Relaxed crystal structures

Rb2InGe4As7 (Cm), relaxed in r2SCAN:
{"group": "Cm", "cell": {"a": 28.285, "b": 4.023, "c": 7.765, "beta": 106.68}, "sites": [["Rb", "2a", 0.8244, 0, 0.6822], ["Rb", "2a", 0.4309, 0, 0.2938], ["In", "2a", 0.682, 0, 0.3083], ["Ge", "2a", 0.6677, 0, 0.7977], ["Ge", "2a", 0.0576, 0, -0.0723], ["Ge", "2a", 0.059, 0, 0.4351], ["Ge", "2a", 0.2763, 0, 0.129], ["As", "2a", 0.0074, 0, 0.1283], ["As", "2a", 0.0052, 0, 0.6258], ["As", "2a", 0.6143, 0, -0.0074], ["As", "2a", 0.6154, 0, 0.4892], ["As", "2a", 0.2422, 0, 0.382], ["As", "2a", 0.2212, 0, 0.8179], ["As", "2a", 0.8285, 0, 0.1457]]}

Tm2GeTe (R-3m), relaxed in r2SCAN:
{"group": "R-3m", "cell": {"a": 4.178, "c": 20.959}, "sites": [["Tm", "6c", 0, 0, 0.2612], ["Ge", "3a", 0, 0, 0], ["Te", "3b", 0, 0, 0.5]]}
